Relaxed structures from a DFT study of BHN(C(CH3)(NCH3))(CH3) adsorbed on Ru(0001)

They can include metastable forms and reference structures, such as a clean host or a free molecule. Learned potentials proposed many of the starting structures, and made any amorphous part.

A slab (BC4H10N2Ru64), relaxed in rev-vdW-DF2 with the first 32 atoms held:
81
Lattice="10.8425 0 0 -5.4212 9.3898 0 0 0 25" pbc="T T F"
Ru 0 1.565 6
Ru 2.711 1.565 6
Ru 5.421 1.565 6
Ru 8.132 1.565 6
Ru -1.355 3.912 6
Ru 1.355 3.912 6
Ru 4.066 3.912 6
Ru 6.777 3.912 6
Ru -2.711 6.26 6
Ru 0 6.26 6
Ru 2.711 6.26 6
Ru 5.421 6.26 6
Ru -4.066 8.607 6
Ru -1.355 8.607 6
Ru 1.355 8.607 6
Ru 4.066 8.607 6
Ru 1.355 0.783 8.138
Ru 4.066 0.783 8.138
Ru 6.777 0.783 8.138
Ru 9.487 0.783 8.138
Ru 0 3.13 8.138
Ru 2.711 3.13 8.138
Ru 5.421 3.13 8.138
Ru 8.132 3.13 8.138
Ru -1.355 5.477 8.138
Ru 1.355 5.477 8.138
Ru 4.066 5.477 8.138
Ru 6.777 5.477 8.138
Ru -2.711 7.825 8.138
Ru 0 7.825 8.138
Ru 2.711 7.825 8.138
Ru 5.421 7.825 8.138
Ru 8.144 1.569 10.25
Ru 2.722 6.247 10.247
Ru 4.068 8.598 10.246
Ru 0.015 1.589 10.25
Ru 2.73 1.56 10.271
Ru 5.433 1.569 10.281
Ru -1.351 3.911 10.276
Ru 1.361 3.915 10.271
Ru 4.076 3.9 10.276
Ru 6.785 3.911 10.282
Ru -2.707 6.259 10.269
Ru 0.004 6.254 10.271
Ru 5.43 6.261 10.273
Ru -4.074 8.593 10.279
Ru -1.354 8.61 10.267
Ru 1.354 8.596 10.262
Ru 1.41 0.814 12.314
Ru 4.076 0.787 12.333
Ru 2.711 3.131 12.329
Ru 0.043 3.16 12.327
Ru 5.393 3.155 12.337
Ru -1.349 5.49 12.336
Ru 1.359 5.487 12.321
Ru 4.077 5.455 12.323
Ru 6.773 5.507 12.335
Ru -2.702 7.822 12.336
Ru -0.048 7.797 12.325
Ru 6.738 0.719 12.383
Ru 9.608 0.77 12.369
Ru 8.122 3.188 12.41
Ru 2.663 7.819 12.357
Ru 5.362 7.847 12.431
B 8.224 1.573 13.757
N 4.472 8.949 14.046
H 8.1 2.814 14.206
C 3.08 8.562 14.319
N 7.686 0.428 14.498
H 0.803 0.408 14.868
H 3.57 6.697 15.238
C 5.266 9.375 15.211
C 2.906 7.551 15.435
H 6.21 1.498 15.524
H 1.878 7.166 15.469
C 6.745 0.544 15.62
H 0.586 9.12 15.59
H 10.149 0.761 15.784
H 5.482 8.515 15.867
H 3.161 7.968 16.427
H 7.28 0.519 16.584

A slab (BC4H10N2Ru64), relaxed in rev-vdW-DF2 with the first 32 atoms held:
81
Lattice="10.8425 0 0 -5.4212 9.3898 0 0 0 25" pbc="T T F"
Ru 0 1.565 6
Ru 2.711 1.565 6
Ru 5.421 1.565 6
Ru 8.132 1.565 6
Ru -1.355 3.912 6
Ru 1.355 3.912 6
Ru 4.066 3.912 6
Ru 6.777 3.912 6
Ru -2.711 6.26 6
Ru 0 6.26 6
Ru 2.711 6.26 6
Ru 5.421 6.26 6
Ru -4.066 8.607 6
Ru -1.355 8.607 6
Ru 1.355 8.607 6
Ru 4.066 8.607 6
Ru 1.355 0.783 8.138
Ru 4.066 0.783 8.138
Ru 6.777 0.783 8.138
Ru 9.487 0.783 8.138
Ru 0 3.13 8.138
Ru 2.711 3.13 8.138
Ru 5.421 3.13 8.138
Ru 8.132 3.13 8.138
Ru -1.355 5.477 8.138
Ru 1.355 5.477 8.138
Ru 4.066 5.477 8.138
Ru 6.777 5.477 8.138
Ru -2.711 7.825 8.138
Ru 0 7.825 8.138
Ru 2.711 7.825 8.138
Ru 5.421 7.825 8.138
Ru 2.729 1.559 10.247
Ru 0.008 1.558 10.272
Ru 5.421 1.563 10.266
Ru 8.142 1.562 10.267
Ru -1.35 3.909 10.278
Ru 1.357 3.911 10.272
Ru 4.078 3.908 10.279
Ru 6.777 3.913 10.272
Ru -2.706 6.25 10.275
Ru 0.01 6.254 10.266
Ru 2.717 6.256 10.268
Ru 5.426 6.26 10.271
Ru -4.061 8.602 10.268
Ru -1.361 8.608 10.257
Ru 1.36 8.607 10.27
Ru 4.073 8.61 10.265
Ru 6.78 0.756 12.324
Ru 9.481 0.786 12.335
Ru -0.035 3.147 12.323
Ru 8.15 3.128 12.319
Ru -1.345 5.479 12.329
Ru 1.346 5.495 12.329
Ru 4.068 5.519 12.324
Ru 6.783 5.504 12.324
Ru -2.706 7.781 12.327
Ru -0.009 7.836 12.332
Ru 2.715 7.832 12.331
Ru 5.417 7.818 12.333
Ru 4.151 0.723 12.383
Ru 1.319 0.766 12.389
Ru 5.414 3.127 12.408
Ru 2.702 3.224 12.37
B 2.792 1.529 13.748
H 1.7 0.8 14.118
N 5.224 3.125 14.526
N 2.895 2.747 14.649
H 7.296 2.831 14.648
H 0.806 2.731 14.847
C 4.12 3.154 15.221
C 6.496 3.307 15.241
H 6.744 4.377 15.338
C 1.673 3.094 15.414
H 1.577 4.184 15.515
H 6.49 2.822 16.228
H 1.669 2.612 16.404
C 4.069 3.624 16.647
H 3.329 4.431 16.745
H 5.03 4.02 16.98
H 3.762 2.815 17.329

A slab (BC4H10N2Ru64), relaxed in rev-vdW-DF2 with the first 32 atoms held:
81
Lattice="10.8425 0 0 -5.4212 9.3898 0 0 0 25" pbc="T T F"
Ru 0 1.565 6
Ru 2.711 1.565 6
Ru 5.421 1.565 6
Ru 8.132 1.565 6
Ru -1.355 3.912 6
Ru 1.355 3.912 6
Ru 4.066 3.912 6
Ru 6.777 3.912 6
Ru -2.711 6.26 6
Ru 0 6.26 6
Ru 2.711 6.26 6
Ru 5.421 6.26 6
Ru -4.066 8.607 6
Ru -1.355 8.607 6
Ru 1.355 8.607 6
Ru 4.066 8.607 6
Ru 1.355 0.783 8.138
Ru 4.066 0.783 8.138
Ru 6.777 0.783 8.138
Ru 9.487 0.783 8.138
Ru 0 3.13 8.138
Ru 2.711 3.13 8.138
Ru 5.421 3.13 8.138
Ru 8.132 3.13 8.138
Ru -1.355 5.477 8.138
Ru 1.355 5.477 8.138
Ru 4.066 5.477 8.138
Ru 6.777 5.477 8.138
Ru -2.711 7.825 8.138
Ru 0 7.825 8.138
Ru 2.711 7.825 8.138
Ru 5.421 7.825 8.138
Ru 0.021 1.556 10.241
Ru 5.429 6.255 10.243
Ru 2.707 1.573 10.257
Ru 5.433 1.558 10.27
Ru 8.125 1.571 10.257
Ru -1.344 3.912 10.273
Ru 1.364 3.917 10.272
Ru 4.078 3.904 10.275
Ru 6.784 3.908 10.274
Ru -2.711 6.256 10.27
Ru 0.007 6.259 10.264
Ru 2.706 6.27 10.278
Ru -4.075 8.595 10.275
Ru -1.349 8.605 10.274
Ru 1.358 8.601 10.274
Ru 4.079 8.586 10.275
Ru 4.057 0.789 12.334
Ru 6.76 0.788 12.326
Ru 9.435 0.783 12.314
Ru 2.749 3.139 12.319
Ru 5.433 3.108 12.33
Ru 8.096 3.165 12.322
Ru 4.066 5.429 12.298
Ru -1.363 5.485 12.332
Ru 1.339 5.483 12.329
Ru 6.796 5.476 12.326
Ru -2.7 7.827 12.333
Ru -0.001 7.817 12.332
Ru 1.45 0.748 12.375
Ru 0 3.193 12.392
Ru 2.731 7.831 12.411
Ru 5.393 7.825 12.519
B 0.064 1.55 13.752
H 0.014 2.818 14.168
N 4.022 7.65 14.164
N 9.958 0.613 14.409
C 4.996 8.612 14.475
H 3.274 5.724 14.613
C 3.879 6.514 15.092
H 8.661 2.038 15.251
H 8.112 0.346 15.404
C 8.988 1.009 15.448
H 4.844 6.086 15.398
H 6.509 7.406 15.468
C 5.992 8.367 15.588
H -4.091 9.16 15.555
H 3.33 6.855 15.989
H 9.453 0.955 16.446
H 5.503 8.383 16.58

A slab (BC4H10N2Ru64), relaxed in rev-vdW-DF2 with the first 32 atoms held:
81
Lattice="10.8425 0 0 -5.4212 9.3898 0 0 0 25" pbc="T T F"
Ru 0 1.565 6
Ru 2.711 1.565 6
Ru 5.421 1.565 6
Ru 8.132 1.565 6
Ru -1.355 3.912 6
Ru 1.355 3.912 6
Ru 4.066 3.912 6
Ru 6.777 3.912 6
Ru -2.711 6.26 6
Ru 0 6.26 6
Ru 2.711 6.26 6
Ru 5.421 6.26 6
Ru -4.066 8.607 6
Ru -1.355 8.607 6
Ru 1.355 8.607 6
Ru 4.066 8.607 6
Ru 1.355 0.783 8.138
Ru 4.066 0.783 8.138
Ru 6.777 0.783 8.138
Ru 9.487 0.783 8.138
Ru 0 3.13 8.138
Ru 2.711 3.13 8.138
Ru 5.421 3.13 8.138
Ru 8.132 3.13 8.138
Ru -1.355 5.477 8.138
Ru 1.355 5.477 8.138
Ru 4.066 5.477 8.138
Ru 6.777 5.477 8.138
Ru -2.711 7.825 8.138
Ru 0 7.825 8.138
Ru 2.711 7.825 8.138
Ru 5.421 7.825 8.138
Ru 0.009 1.56 10.247
Ru 2.726 1.572 10.244
Ru -4.059 8.607 10.246
Ru 5.436 1.557 10.273
Ru 8.148 1.558 10.29
Ru -1.357 3.914 10.266
Ru 1.367 3.912 10.264
Ru 4.073 3.909 10.271
Ru 6.787 3.891 10.277
Ru 5.418 6.248 10.262
Ru -2.698 6.27 10.281
Ru 0.002 6.257 10.265
Ru 2.714 6.258 10.274
Ru -1.355 8.6 10.27
Ru 1.362 8.605 10.273
Ru 4.063 8.596 10.268
Ru 4.092 0.789 12.324
Ru 6.778 0.777 12.339
Ru 2.744 3.143 12.321
Ru 5.413 3.109 12.33
Ru 8.106 3.129 12.336
Ru 6.782 5.417 12.308
Ru -1.356 5.495 12.331
Ru 1.368 5.493 12.332
Ru 4.052 5.461 12.325
Ru -0.008 7.819 12.334
Ru 2.689 7.808 12.334
Ru 5.435 7.774 12.337
Ru 9.45 0.718 12.399
Ru 1.422 0.787 12.385
Ru -0.014 3.23 12.389
Ru -2.785 7.816 12.414
B 0.015 1.737 13.767
N -4.212 7.976 14.044
H -0.058 3.047 14.152
C 1.183 0 14.371
N -0.168 0.608 14.628
H 6.63 5.986 14.761
H 3.186 0.056 15.184
C 6.639 7.015 15.161
C 2.181 0.424 15.441
H 2.228 1.52 15.511
H 9.062 1.148 15.835
H -3.297 7.133 15.778
H 5.743 7.139 15.793
C 9.899 0.436 15.853
H 4.066 8.808 15.909
H 1.914 0.023 16.436
H -0.323 0.63 16.744
